Relaxed surfaces of Sr3Sb2O (Cmcm)

Miller indices refer to the conventional cell with roughly a = 3.9 Å, b = 25.3 Å, c = 7.2 Å. A slab's termination, or an adsorbate's site, needn't be the most stable one. Unless it was free, the lattice is the bulk crystal's, which may come from another functional.

A (130) slab (6 O, 12 Sb and 18 Sr atoms), relaxed in r2SCAN+rVV10 with the first 16 atoms held:
36
Lattice="7.2694 0 0 0 13.8794 0 0 0 25.7998" pbc="T T F"
O 1.817 7.371 10.972
Sb 5.452 3.11 11.138
Sb 1.817 3.206 11.181
O 5.452 12.825 11.347
Sr 0.008 0.225 11.928
Sr 3.626 0.225 11.928
Sr 5.452 10.711 12.487
Sb 1.817 11.315 12.761
Sb 5.452 7.302 13.039
Sr 1.817 7.905 13.313
Sr 3.643 4.512 13.872
Sr 7.261 4.512 13.872
O 1.817 5.792 14.453
Sb 5.452 1.531 14.619
Sb 1.817 1.627 14.662
O 5.452 11.246 14.828
O 5.452 0.367 8.029
Sb 1.817 4.264 8.374
Sr 3.649 1.572 8.476
Sr 7.255 1.572 8.476
Sr 5.452 12.17 9.05
Sb 1.817 12.77 9.419
Sb 5.452 8.74 9.851
Sr 1.817 9.466 9.922
Sr 3.642 6.09 10.344
Sr 7.262 6.09 10.344
Sr 0.007 12.527 15.455
Sr 3.628 12.527 15.455
Sr 5.452 9.151 15.878
Sb 1.817 9.876 15.949
Sb 5.452 5.847 16.381
Sr 1.817 6.446 16.749
Sr 0.014 3.165 17.324
Sr 3.621 3.165 17.324
Sb 5.452 0.474 17.426
O 1.817 4.37 17.771

A (021) slab (4 O, 8 Sb and 12 Sr atoms), relaxed in r2SCAN+rVV10 with the first 10 atoms held:
24
Lattice="3.8225 0 0 -1.9113 14.5809 0 0 0 26.6167" pbc="T T F"
Sr 1.911 3.72 11.181
Sr 0 7.109 11.338
Sb 1.911 10.096 11.707
Sr 0 13.001 12.142
Sb 0 1.226 12.615
Sb 1.911 6.106 14.002
Sr 0 8.912 14.474
Sb 1.911 11.817 14.91
Sr 1.911 0.224 15.278
Sr 0 3.613 15.436
Sb 1.911 2.554 7.847
Sr 0 5.281 8.173
Sb 1.911 8.235 8.612
Sr 0 10.94 9.104
Sr 0 0.11 9.307
O 0 13.207 9.714
O 0 4.999 10.451
O 1.911 2.333 16.166
O 0 8.706 16.902
Sr 1.911 7.223 17.31
Sr 0 10.974 17.513
Sb 1.911 13.679 18.005
Sr 1.911 2.052 18.443
Sb 0 4.778 18.77

A (152) slab (10 O, 20 Sb and 30 Sr atoms), relaxed in r2SCAN+rVV10 with the first 20 atoms held:
60
Lattice="10.5494 0 0 -3.6241 14.2521 0 0 0 27.0314" pbc="T T F"
O 8.443 1.535 11.779
Sb 2.049 10.729 12.114
Sb -0.721 5.43 12.323
Sr 3.434 13.889 12.275
Sb 4.554 5.523 12.372
Sr 7.324 11.316 12.42
Sb 1.783 0.224 12.581
O 5.939 9.418 12.916
Sr 1.91 7.567 13.43
Sr 7.197 7.561 13.441
Sr 4.415 2.175 13.591
Sr 9.701 2.17 13.602
O 5.673 0.318 14.115
Sb -0.721 9.512 14.45
Sr 0.664 12.672 14.611
Sb 7.058 4.213 14.659
Sb 1.783 4.306 14.708
Sr 4.554 10.099 14.756
Sb 5.939 13.259 14.917
O 3.168 8.201 15.252
Sr 2.446 13.657 7.935
Sb -0.516 7.682 8.03
Sb 6.882 2.549 8.18
O 0.935 12.037 8.362
Sr -0.845 4.489 8.62
Sr 1.926 10.04 8.598
Sr 7.651 10.117 8.699
Sr 4.837 4.997 8.998
O 0.307 2.79 9.506
Sb 4.747 11.746 9.641
Sb 1.848 6.715 9.699
Sr 9.711 0.871 9.925
Sb 7.504 6.909 9.891
Sb 4.794 1.603 10.102
Sr -0.243 12.608 10.292
O -1.789 10.776 10.533
Sr 1.863 3.414 11.007
Sr 4.684 8.719 11.096
Sr -0.591 8.816 11.183
Sr 7.264 3.514 11.372
Sr 4.348 6.222 15.659
Sr 1.653 0.92 15.849
Sr 6.927 1.018 15.936
Sr -0.801 6.322 16.024
O -0.773 13.212 16.499
Sr -2.319 11.38 16.74
Sb 6.818 8.133 16.93
Sb 4.107 2.827 17.14
Sr 1.9 8.865 17.107
Sb 9.764 3.021 17.332
Sb 3.24 12.242 17.39
O 0.755 6.947 17.526
Sr 6.775 4.739 18.033
Sr 0.337 13.871 18.333
Sr 1.907 5.247 18.412
Sr 6.062 13.948 18.433
O 7.052 11.951 18.669
Sb 4.729 7.187 18.851
Sb 1.578 2.055 19.002
Sr 5.541 10.331 19.097

A (171) slab (10 O, 20 Sb and 30 Sr atoms), relaxed in r2SCAN+rVV10 with the first 24 atoms held:
60
Lattice="8.2131 0 0 -1.9864 17.32 0 0 0 27.6958" pbc="T T F"
Sr 4.796 13.28 11.756
Sr 4.07 17.104 11.856
Sb 5.508 9.792 11.96
O 3.18 14.887 12.097
Sr 6.234 6.376 12.242
Sb 6.946 3.04 12.589
Sb -0.926 15.464 12.638
Sr -0.215 12.129 12.985
O 2.839 3.618 13.13
Sb 0.512 8.713 13.267
Sr 1.95 1.4 13.37
Sr 1.223 5.225 13.471
Sr 3.017 10.967 14.225
Sr 2.291 14.791 14.325
Sb 3.729 7.479 14.429
O 1.401 12.574 14.566
Sr 4.455 4.063 14.711
Sb 5.167 0.727 15.058
Sb 5.508 13.151 15.107
Sr 6.219 9.816 15.454
O 1.06 1.305 15.599
Sb 6.946 6.399 15.736
Sr -1.816 16.407 15.839
Sr 7.657 2.911 15.94
Sb 4.608 2.56 7.941
Sr 3.587 16.836 7.94
Sb 4.522 13.582 8.34
O 5.825 8.323 8.444
Sr 5.634 5.997 8.536
Sr 4.628 10.279 8.483
Sb -1.09 12.427 9.176
Sr 7.824 2.264 9.435
Sr -1.416 15.821 9.4
O 7.104 0.036 9.572
Sr -0.496 8.968 9.599
Sb 3.106 0.649 9.786
Sb 0.471 5.466 10.118
Sr 1.696 14.304 10.429
O 4.601 5.953 10.631
Sr 3.664 3.782 10.885
Sb 2.233 10.801 10.917
Sr 3.004 7.556 11.063
Sr 1.237 8.636 16.633
Sb 2.008 5.391 16.779
Sr 0.576 12.409 16.81
O -0.361 10.239 17.064
Sr 2.545 1.888 17.267
Sb 3.77 10.725 17.577
Sb 1.134 15.543 17.909
Sr 4.737 7.224 18.097
O 5.35 16.155 18.124
Sr 5.656 0.371 18.295
Sr 4.629 13.928 18.261
Sb 5.331 3.765 18.519
Sr -0.388 5.912 19.213
Sr 6.819 10.195 19.159
O 6.629 7.868 19.252
Sb -0.281 2.61 19.355
Sb -0.368 13.632 19.755
Sr -1.333 16.676 19.756

A (133) slab (12 O, 24 Sb and 36 Sr atoms), relaxed in r2SCAN+rVV10 with the first 30 atoms held:
72
Lattice="13.5775 0 0 4.8428 13.0071 0 0 0 28.1123" pbc="T T F"
Sr 10.022 2.768 11.635
O 15.833 9.475 11.678
Sr 7.43 5.669 11.806
Sr 14.219 7.821 12.329
O 5.816 4.015 12.457
Sr 11.627 10.722 12.499
Sb 4.202 0.172 12.577
Sr 1.61 2.53 12.616
Sb 12.605 4.784 12.644
Sb 5.816 8.223 13.479
Sr 16.811 10.477 13.508
Sb 14.219 12.835 13.547
Sr 6.793 2.285 13.624
O 12.605 8.992 13.666
Sr 4.202 5.186 13.795
Sr 10.99 7.338 14.317
O 2.587 3.532 14.446
Sr 8.398 10.239 14.488
Sr 11.959 2.047 14.605
Sb 9.376 4.301 14.633
Sb 5.816 12.696 14.566
Sb 16.165 7.74 15.468
Sr 13.582 9.994 15.496
Sb 10.99 12.352 15.535
Sr 3.565 1.802 15.613
O 9.376 8.509 15.655
Sr 14.551 4.703 15.784
Sr 7.762 6.855 16.306
O 12.936 3.049 16.435
Sr 5.17 9.756 16.477
O 7.645 10.634 7.803
Sr 5.526 11.461 8.068
Sr 7.26 8.494 8.572
Sr 8.023 3.321 8.733
Sb 5.743 5.62 8.704
Sb 11.143 0.987 8.788
Sr 9.478 11.488 8.845
Sr 13.665 3.064 9.152
Sb 11.793 9.118 9.614
O 5.431 9.702 9.617
Sb 2.106 0.709 9.904
Sr 10.84 6.05 10.14
O 9.112 4.477 10.383
Sr 3.948 8.081 10.502
Sr 14.742 11.289 10.527
Sb 6.634 0.634 10.644
Sr 4.581 3.283 10.573
Sb 15.33 5.243 10.816
Sb 12.861 0.359 11.129
Sb 9.302 8.725 11.298
Sr 6.474 10.777 11.458
Sr 8.718 1.747 16.655
Sb 5.89 3.799 16.814
Sb 15.909 12.165 16.983
Sb 13.44 7.282 17.296
Sr 10.611 9.241 17.539
Sb 8.557 11.89 17.468
Sr 14.027 1.235 17.585
Sr 11.244 4.443 17.61
O 6.08 8.048 17.729
Sr 4.351 6.474 17.972
Sb 13.086 11.815 18.208
O 9.761 2.823 18.495
Sb 3.399 3.406 18.498
Sr 15.104 9.46 18.96
Sr 5.714 1.036 19.267
Sb 17.626 11.538 19.324
Sb 9.448 6.904 19.408
Sr 7.169 9.203 19.379
Sr 7.932 4.031 19.541
Sr 9.665 1.063 20.044
O 7.547 1.891 20.31

A (133) slab (18 O, 36 Sb and 54 Sr atoms), relaxed in r2SCAN+rVV10 with the first 28 atoms held:
108
Lattice="13.5775 0 0 4.8428 13.0071 0 0 0 34.0785" pbc="T T F"
Sr 11.959 2.047 14.605
Sb 9.376 4.301 14.633
Sb 16.165 7.74 15.468
Sr 13.582 9.994 15.496
Sb 10.99 12.352 15.535
Sr 3.565 1.802 15.613
O 9.376 8.509 15.655
Sr 14.551 4.703 15.784
Sr 7.762 6.855 16.306
O 12.936 3.049 16.435
Sr 5.17 9.756 16.477
Sr 8.73 1.564 16.593
Sb 6.148 3.818 16.622
Sb 16.165 12.213 16.554
Sb 12.936 7.257 17.457
Sr 10.354 9.511 17.485
Sb 7.762 11.869 17.524
Sr 13.914 1.319 17.602
O 6.148 8.026 17.644
Sr 11.322 4.22 17.772
Sr 4.533 6.372 18.295
O 9.708 2.566 18.424
Sr 15.519 9.273 18.466
Sb 12.936 11.73 18.543
Sr 5.502 1.081 18.582
Sb 2.919 3.335 18.61
Sb 9.708 6.774 19.446
Sr 7.125 9.028 19.474
O 7.766 10.654 7.821
Sr 5.643 11.475 8.077
Sr 7.378 8.489 8.549
Sr 8.077 3.33 8.736
Sb 5.858 5.628 8.667
Sb 11.389 0.873 8.774
Sr 9.595 11.484 8.878
Sr 13.768 3.1 9.326
O 5.536 9.684 9.579
Sb 11.851 9.104 9.675
Sb 2.234 0.692 9.994
Sr 10.826 6.029 10.179
O 9.212 4.347 10.434
Sr 3.981 8.088 10.398
Sr 14.666 11.314 10.352
Sb 6.791 0.692 10.602
Sr 4.607 3.341 10.551
Sb 15.461 5.271 10.945
Sb 12.98 0.281 11.163
Sb 9.359 8.712 11.348
O 15.824 9.569 11.391
Sr 6.574 10.693 11.427
Sr 10.181 2.581 11.602
Sr 7.457 5.613 11.796
Sr 14.168 8.001 12.246
Sb 4.362 0.205 12.421
Sb 12.863 4.762 12.441
O 5.746 4.083 12.454
Sr 11.657 10.853 12.547
Sr 1.632 2.426 12.754
Sr 16.862 10.504 13.311
Sb 5.793 8.202 13.486
Sr 6.806 2.356 13.578
O 12.572 9.024 13.68
Sb 14.42 12.771 13.689
Sr 4.202 5.213 13.877
Sr 11.038 7.32 14.367
Sr 8.437 10.211 14.438
O 2.598 3.543 14.508
Sb 5.903 12.63 14.679
Sb 4.446 11.452 19.4
Sr 10.647 0.864 19.64
O 2.908 7.532 19.57
Sr 8.045 3.755 19.711
Sr 14.881 5.862 20.202
O 6.512 2.051 20.398
Sb 9.506 11.311 20.39
Sr 12.278 8.719 20.501
Sb 13.291 2.873 20.593
Sr 2.222 0.571 20.768
Sr 3.874 8.649 21.324
Sr 7.427 0.222 21.532
Sb 6.221 6.313 21.637
O 13.337 6.992 21.625
Sb 14.722 10.87 21.657
Sr 4.915 3.074 21.833
Sr 11.627 5.462 22.283
Sr 8.902 8.494 22.477
Sr 12.51 0.382 22.651
O 3.26 1.506 22.688
Sb 9.725 2.363 22.731
Sb 6.104 10.794 22.915
Sb 3.622 5.804 23.134
Sr 14.477 7.734 23.528
Sb 12.292 10.383 23.476
O 9.872 6.728 23.644
Sr 1.525 2.987 23.68
Sr 9.261 12.768 23.726
Sr 8.258 5.046 23.899
Sb 16.849 10.383 24.085
Sb 7.233 1.971 24.404
O 13.548 1.391 24.499
Sr 5.316 7.975 24.753
Sr 14.332 12.598 25.2
Sr 11.007 7.745 25.343
Sb 7.694 10.202 25.304
Sb 13.225 5.447 25.411
Sr 11.706 2.586 25.529
Sr 4.706 12.607 26.002
O 11.317 0.421 26.258

A (131) slab (8 O, 16 Sb and 24 Sr atoms), relaxed in r2SCAN+rVV10 with the first 24 atoms held:
48
Lattice="8.2131 0 0 2.6686 13.6204 0 0 0 26.64" pbc="T T F"
Sb 4.277 9.083 10.84
Sb 6.605 0.266 10.946
Sr 6.768 11.438 10.87
Sr 0.882 2.816 11.054
O 8.384 9.817 11.135
Sr 3.388 5.783 11.338
Sr 7.494 7.838 12.163
O 2.498 3.803 12.366
Sr 10 10.805 12.447
Sr 4.114 2.183 12.631
Sb 4.277 13.354 12.555
Sb 6.605 4.538 12.661
Sb 2.498 7.822 13.979
Sr 4.989 10.177 14.009
Sb 7.494 12.626 14.085
Sr 7.316 1.555 14.193
O 6.605 8.557 14.274
Sr 1.609 4.522 14.477
Sr 5.715 6.577 15.302
O 0.719 2.542 15.505
Sr 8.221 9.544 15.586
Sb 2.498 12.093 15.694
Sr 2.335 0.922 15.77
Sb 4.826 3.277 15.8
Sr 8.255 12.661 7.652
Sr 2.373 4.174 7.907
Sb 5.969 10.059 8.005
O 9.765 11.146 8.139
Sb 8.316 1.361 8.184
Sr 5.498 6.977 8.489
Sb 3.033 1.117 9.024
O 4.212 5.067 8.991
Sr 9.18 9.118 9.018
Sr 3.501 11.93 8.954
Sr 5.851 3.403 9.436
Sb 8.37 5.795 9.55
Sb 8.946 6.565 17.09
Sr 3.251 8.957 17.204
Sr 8.136 3.242 17.622
O 4.891 7.293 17.649
Sb 6.07 11.243 17.616
Sr 5.602 0.43 17.686
Sr 3.605 5.383 18.15
O 7.551 1.214 18.501
Sb 8.999 10.999 18.456
Sb 3.133 2.301 18.635
Sr 6.729 8.186 18.733
Sr 3.517 13.319 18.988

A (010) slab (2 O, 4 Sb and 6 Sr atoms), relaxed in r2SCAN+rVV10:
12
Lattice="3.8225 0 0 0 7.2694 0 0 0 25.8254" pbc="T T F"
Sr 0 5.452 7.878
Sb 0 1.817 8.311
O 1.911 5.452 9.169
Sr 1.911 0.04 10.639
Sr 1.911 3.595 10.639
Sb 0 5.452 12.845
Sb 0 1.817 12.981
Sr 1.911 3.674 15.187
Sr 1.911 7.23 15.187
O 1.911 1.817 16.656
Sb 0 5.452 17.514
Sr 0 1.817 17.947

A (190) slab (10 O, 20 Sb and 30 Sr atoms), relaxed in r2SCAN+rVV10 with the first 26 atoms held:
60
Lattice="7.2694 0 0 0 21.3459 0 0 0 28.328" pbc="T T F"
Sb 1.817 0.031 11.943
Sb 5.452 21.315 11.858
Sr 5.452 12.099 12.227
O 5.452 14.5 12.267
Sr 3.643 2.934 12.665
Sr 7.261 2.934 12.665
Sb 1.817 12.491 12.761
Sb 5.452 5.775 13.304
Sr 0.008 15.332 13.399
Sr 3.626 15.332 13.399
O 1.817 3.766 13.798
Sr 1.817 6.167 13.838
Sb 5.452 18.234 14.122
Sb 1.817 18.297 14.206
Sr 5.452 9.018 14.49
O 5.452 11.419 14.53
Sr 3.643 21.199 14.929
Sr 7.261 21.199 14.929
Sb 1.817 9.411 15.024
Sb 5.452 2.694 15.567
Sr 0.008 12.251 15.663
Sr 3.626 12.251 15.663
O 1.817 0.685 16.061
Sr 1.817 3.087 16.101
Sb 5.452 15.154 16.385
Sb 1.817 15.216 16.47
Sr 5.452 18.506 7.794
O 5.452 20.72 8.018
Sb 1.817 18.402 8.331
Sr 3.67 0.402 8.927
Sr 7.234 0.402 8.927
Sb 1.817 3.22 9.619
Sb 5.452 3.182 9.597
O 5.452 17.642 10
Sr 5.452 15.363 10.055
Sb 1.817 15.885 10.104
Sr 3.642 5.994 10.4
Sr 7.262 5.994 10.4
Sb 5.452 8.65 11.163
Sr 0.007 18.541 11.183
Sr 3.628 18.541 11.183
O 1.817 6.91 11.475
Sr 1.817 9.265 11.673
Sr 5.452 5.92 16.655
O 5.452 8.275 16.853
Sr 3.641 17.99 17.145
Sr 7.263 17.99 17.145
Sb 1.817 6.535 17.165
Sr 0.007 9.192 17.929
Sr 3.627 9.192 17.929
Sb 5.452 20.647 18.224
O 1.817 18.889 18.328
Sr 1.817 21.168 18.273
Sb 1.817 12.003 18.731
Sb 5.452 11.965 18.709
Sr 0.035 14.784 19.401
Sr 3.6 14.784 19.401
Sb 5.452 18.129 19.997
O 1.817 15.811 20.31
Sr 1.817 18.025 20.534

A (152) slab (10 O, 20 Sb and 30 Sr atoms), relaxed in r2SCAN+rVV10 with the first 20 atoms held:
60
Lattice="10.5494 0 0 -3.6241 14.2521 0 0 0 27.2521" pbc="T T F"
Sb -2.372 9.608 11.524
O 5.407 4.55 11.859
Sr 1.379 2.699 12.372
Sr 6.666 2.693 12.383
Sr 0.26 11.559 12.533
Sr 5.546 11.554 12.544
O 1.518 9.702 13.057
Sb 9.297 4.644 13.392
Sr 0.133 7.804 13.554
Sb 2.903 13.597 13.602
Sr 4.022 5.231 13.699
Sb -2.372 13.69 13.65
Sb 5.407 8.391 13.86
O 2.637 3.333 14.195
Sr 3.895 1.476 14.719
Sr 9.159 1.482 14.708
Sr -2.51 10.342 14.869
Sr 2.776 10.337 14.88
O -1.252 8.485 15.393
Sb 6.527 3.427 15.728
Sr 9.72 0.121 7.873
Sr 6.822 5.057 7.9
O 6.492 12.263 8.45
Sb 7.168 1.865 9.032
Sb 4.194 6.855 8.958
Sr 5.679 10.198 9.037
Sb 1.896 1.609 9.076
O 8.378 5.768 9.33
Sr -0.587 7.509 9.378
Sb 0.097 10.569 9.465
Sr -2.293 12.709 9.933
Sr 4.164 3.723 10.027
Sr -0.829 3.897 10.047
Sr 2.811 12.89 10.166
O 4.195 11.027 10.645
Sb 1.883 5.932 10.897
Sb 9.053 0.636 11.23
Sr 2.898 9.094 11.246
Sb 3.594 0.567 11.301
Sr 6.809 6.395 11.402
Sr 7.896 6.64 15.85
Sr 1.258 3.941 16.006
Sb 5.651 12.399 16.023
Sb 0.561 12.468 15.951
Sb 2.272 7.103 16.355
O -0.04 2.008 16.607
Sr 1.344 0.145 17.086
Sr 4.984 9.138 17.205
Sr -0.009 9.312 17.225
Sr 6.448 0.326 17.319
Sb 4.059 2.467 17.787
Sr 4.742 5.526 17.874
O 6.326 7.267 17.922
Sr 9.025 2.837 18.215
Sb 7.537 11.17 18.22
Sb 2.259 11.426 18.176
Sb -0.039 6.18 18.294
O 8.213 0.772 18.803
Sr 7.882 7.978 19.352
Sr 4.984 12.914 19.379

A (171) slab (10 O, 20 Sb and 30 Sr atoms), relaxed in r2SCAN+rVV10 with the first 24 atoms held:
60
Lattice="8.2131 0 0 -1.9864 17.32 0 0 0 27.7944" pbc="T T F"
Sr 5.893 4.028 11.806
Sr 5.167 7.852 11.906
Sb 6.605 0.54 12.01
O 4.277 5.634 12.146
Sr 5.345 14.443 12.291
Sb 6.056 11.108 12.638
Sb 0.171 6.212 12.687
Sr 0.882 2.877 13.034
O 1.95 11.686 13.179
Sb -0.378 16.78 13.316
Sr 1.06 9.468 13.42
Sr 0.334 13.292 13.52
Sr 4.114 1.715 14.275
Sr 3.388 5.539 14.375
Sb 2.839 15.547 14.479
O 2.498 3.321 14.615
Sr 3.566 12.13 14.76
Sb 4.277 8.795 15.107
Sb 6.605 3.899 15.156
Sr 7.316 0.564 15.503
O 0.171 9.373 15.648
Sb 6.056 14.467 15.785
Sr -0.719 7.155 15.889
Sr 6.768 10.979 15.989
Sb 1.15 15.215 7.92
Sr 4.542 7.681 8.128
Sr 5.434 0.973 8.443
Sb 5.452 4.431 8.373
O 4.973 16.648 8.401
Sr 4.506 14.462 8.483
Sb -0.169 3.276 9.157
Sr -1.242 17.245 9.306
Sr -0.408 6.59 9.403
O 6.202 8.319 9.502
Sr -0.814 10.324 9.768
Sb -0.412 13.686 9.86
Sb 2.133 8.574 10.064
Sr 2.73 5.031 10.528
O 3.737 13.969 10.698
Sr 2.905 11.801 11.007
Sb 3.328 1.592 11.104
Sr 2.101 15.635 11.064
Sb 1.12 13.415 16.69
Sr 0.36 16.692 16.73
Sr 1.543 3.206 16.788
O 0.711 1.037 17.096
Sr 1.717 9.976 17.266
Sb 2.315 6.432 17.73
Sb 4.86 1.321 17.935
Sr 5.261 4.683 18.026
O 6.459 6.688 18.292
Sr 4.855 8.417 18.391
Sr 3.703 15.081 18.488
Sb 4.616 11.731 18.638
Sr -0.059 0.544 19.311
Sb -1.005 10.576 19.421
Sr -0.987 14.034 19.352
O 5.701 15.679 19.394
Sr -0.095 7.326 19.666
Sb 1.311 17.112 19.875

A (171) slab (10 O, 20 Sb and 30 Sr atoms), relaxed in r2SCAN+rVV10 with the first 24 atoms held:
60
Lattice="8.2131 0 0 -1.9864 17.32 0 0 0 27.3981" pbc="T T F"
Sr 5.893 4.028 11.806
Sr 5.167 7.852 11.906
Sb 6.605 0.54 12.01
O 4.277 5.634 12.146
Sr 5.345 14.443 12.291
Sb 6.056 11.108 12.638
Sb 0.171 6.212 12.687
Sr 0.882 2.877 13.034
O 1.95 11.686 13.179
Sb -0.378 16.78 13.316
Sr 1.06 9.468 13.42
Sr 0.334 13.292 13.52
Sr 4.114 1.715 14.275
Sr 3.388 5.539 14.375
Sb 2.839 15.547 14.479
O 2.498 3.321 14.615
Sr 3.566 12.13 14.76
Sb 4.277 8.795 15.107
Sb 6.605 3.899 15.156
Sr 7.316 0.564 15.503
O 0.171 9.373 15.648
Sb 6.056 14.467 15.785
Sr -0.719 7.155 15.889
Sr 6.768 10.979 15.989
Sr 4.644 7.517 7.997
Sb 3.672 10.55 8.032
Sb 1.03 15.074 7.984
Sr 5.359 0.79 8.38
Sb 5.497 4.212 8.428
O 4.853 16.439 8.433
Sr 4.399 14.183 8.475
Sb -0.157 3.083 9.281
Sr -1.374 17.061 9.334
Sr -0.369 6.51 9.448
Sr 6.89 10.328 9.485
O 6.191 8.079 9.604
Sb 2.164 8.675 9.844
Sb -0.441 13.681 10.016
Sr 2.746 5.044 10.531
O 3.711 13.996 10.753
Sr 2.782 11.854 10.938
Sb 3.284 1.55 11.091
Sr 2.117 15.645 11.076
Sr 0.335 16.663 16.731
Sr 1.51 3.187 16.768
Sb 1.057 13.38 16.828
O 0.694 0.985 17.206
Sr 1.685 9.93 17.308
Sb 2.258 6.34 17.761
Sb 4.788 1.229 17.93
Sr 5.221 4.575 17.998
Sr 3.79 15.013 18.168
O 6.404 6.583 18.287
Sr 4.798 8.3 18.372
Sb 4.489 11.602 18.704
Sr 7.804 0.58 19.224
Sr -1.259 13.741 19.262
O 5.7 15.66 19.351
Sb -1.105 10.409 19.464
Sr -0.168 7.202 19.679

A (133) slab (12 O, 24 Sb and 36 Sr atoms), relaxed in r2SCAN+rVV10 with the first 26 atoms held:
72
Lattice="13.5775 0 0 4.8428 13.0071 0 0 0 26.8099" pbc="T T F"
Sr 4.202 5.186 11.155
Sr 10.99 7.338 11.678
O 2.587 3.532 11.806
Sr 8.398 10.239 11.848
Sb 5.816 12.696 11.926
Sr 11.959 2.047 11.965
Sb 9.376 4.301 11.993
Sb 16.165 7.74 12.828
Sr 13.582 9.994 12.856
Sb 10.99 12.352 12.895
Sr 3.565 1.802 12.973
O 9.376 8.509 13.015
Sr 14.551 4.703 13.144
Sr 7.762 6.855 13.666
O 12.936 3.049 13.795
Sr 5.17 9.756 13.837
Sb 16.165 12.213 13.915
Sr 8.73 1.564 13.953
Sb 6.148 3.818 13.982
Sb 12.936 7.257 14.817
Sr 10.354 9.511 14.845
Sb 7.762 11.869 14.884
Sr 13.914 1.319 14.962
O 6.148 8.026 15.004
Sr 11.322 4.22 15.132
Sr 4.533 6.372 15.655
Sr 5.76 3.452 7.767
O 8.06 3.949 7.902
Sb 2.78 5.356 8.032
Sr 3.992 8.266 8.034
Sr 14.859 11.376 8.088
Sb 7.2 0.255 8.375
Sr 9.893 2.784 8.439
Sb 12.531 0.259 8.804
Sr 6.686 11.693 8.808
Sb 8.308 8.883 8.864
O 15.747 9.45 8.956
Sr 7.782 5.679 9.399
Sb 4.544 0.459 9.538
Sr 1.539 2.845 9.773
Sr 11.241 10.487 9.815
O 5.94 4.264 9.919
Sr 14.358 7.593 9.883
Sb 12.1 4.72 10.159
Sb 5.955 8.383 10.667
O 12.595 8.935 10.886
Sr 16.829 10.563 10.868
Sr 6.788 2.477 11.028
Sb 13.647 12.799 11.001
Sr 15.524 9.081 15.782
Sb 13.508 11.766 15.809
Sr 5.483 0.996 15.942
O 9.717 2.623 15.924
Sb 2.779 3.175 16.143
Sb 10.212 6.838 16.651
Sr 7.954 3.965 16.926
O 2.794 7.294 16.891
Sr 11.071 1.071 16.995
Sr 7.196 8.713 17.037
Sb 4.19 11.099 17.272
Sr 14.53 5.879 17.411
O 6.565 2.108 17.854
Sb 14.004 2.675 17.946
Sb 9.782 11.299 18.006
Sr 6.891 12.873 18.002
Sr 12.42 8.774 18.371
Sb 15.113 11.303 18.435
Sr 7.453 0.182 18.722
Sr 4.743 3.292 18.776
Sb 5.955 6.202 18.778
O 14.253 7.609 18.908
Sr 16.552 8.106 19.043
